Relaxed surfaces of La2O (R-3m)

Miller indices refer to the conventional cell with roughly a = 3.7 Å, c = 17.6 Å. A slab's termination, or an adsorbate's site, needn't be the most stable one. Unless it was free, the lattice is the bulk crystal's, which may come from another functional.

A (0001) slab (4 La and 2 O atoms, net moment 2.3 μB), relaxed in r2SCAN:
6
Lattice="3.7695 0 0 -1.8848 3.2645 0 0 0 24.7003" pbc="T T F"
La 0 0 7.849
O 0 2.176 9.125
La 1.885 1.088 10.577
La 0 2.176 14.123
O 1.885 1.088 15.575
La 0 0 16.851

A (1 0 -1 10) slab (14 La and 7 O atoms, net moment 6.7 μB), relaxed in r2SCAN:
21
Lattice="3.7695 0 0 0 12.5781 0 0 0 26.7529" pbc="T T F"
La 0 6.863 8.035
O 1.885 5.127 8.545
La 0 3.749 9.173
La 1.885 9.77 9.4
O 0 8.164 10.028
La 1.885 6.486 10.886
La 0 0.138 11.048
O 1.885 11.113 11.54
La 0 9.436 12.293
La 1.885 2.925 12.78
O 0 1.281 13.376
La 1.885 12.216 13.973
La 0 5.705 14.46
O 1.885 4.028 15.213
La 0 2.424 15.705
La 1.885 8.655 15.867
O 0 6.977 16.725
La 1.885 5.371 17.353
La 0 11.392 17.58
O 1.885 10.014 18.208
La 0 8.278 18.718

A (0001) slab (4 La and 2 O atoms, net moment 1.7 μB), relaxed in RPBE:
6
Lattice="3.7695 0 0 -1.8848 3.2645 0 0 0 24.7204" pbc="T T F"
La 0 0 7.769
O 0 2.176 9.069
La 1.885 1.088 10.567
La 0 2.176 14.153
O 1.885 1.088 15.652
La 0 0 16.951

A (0001) slab with N added as an adsorbate (12 La, 1 N and 6 O atoms, net moment 3.1 μB), relaxed in RPBE with the first 9 atoms held:
19
Lattice="0 6.529 0 -5.6543 3.2645 0 0 0 24.7204" pbc="T T F"
La 0 0 6.519
La -1.885 3.264 6.519
La -3.77 6.529 6.519
O -3.77 2.176 7.819
O 0 2.176 7.819
O -1.885 5.441 7.819
La -1.885 1.088 9.317
La -3.77 4.353 9.317
La 0 4.353 9.317
La -1.885 5.441 12.801
La -3.77 2.177 12.942
La 0 2.177 12.942
O -3.679 4.405 14.426
O -0.091 4.405 14.426
O -1.885 7.512 14.426
La -1.885 3.388 15.856
La -3.663 6.467 15.857
La -0.107 6.467 15.856
N -1.885 5.441 16.781

A (0001) slab (12 La and 6 O atoms, net moment 0.5 μB), relaxed in RPBE with the first 9 atoms held:
18
Lattice="0 6.529 0 -5.6543 3.2645 0 0 0 24.7204" pbc="T T F"
La 0 0 6.519
La -1.885 3.264 6.519
La -3.77 6.529 6.519
O -3.77 2.176 7.819
O 0 2.176 7.819
O -1.885 5.441 7.819
La -1.885 1.088 9.317
La -3.77 4.353 9.317
La 0 4.353 9.317
La -3.77 2.177 12.895
La 0 2.177 12.895
La -1.885 5.441 12.872
O -1.885 1.093 14.369
O -3.774 4.35 14.369
O -5.649 7.614 14.369
La -1.885 3.297 15.666
La -3.741 6.513 15.667
La -0.029 6.513 15.666
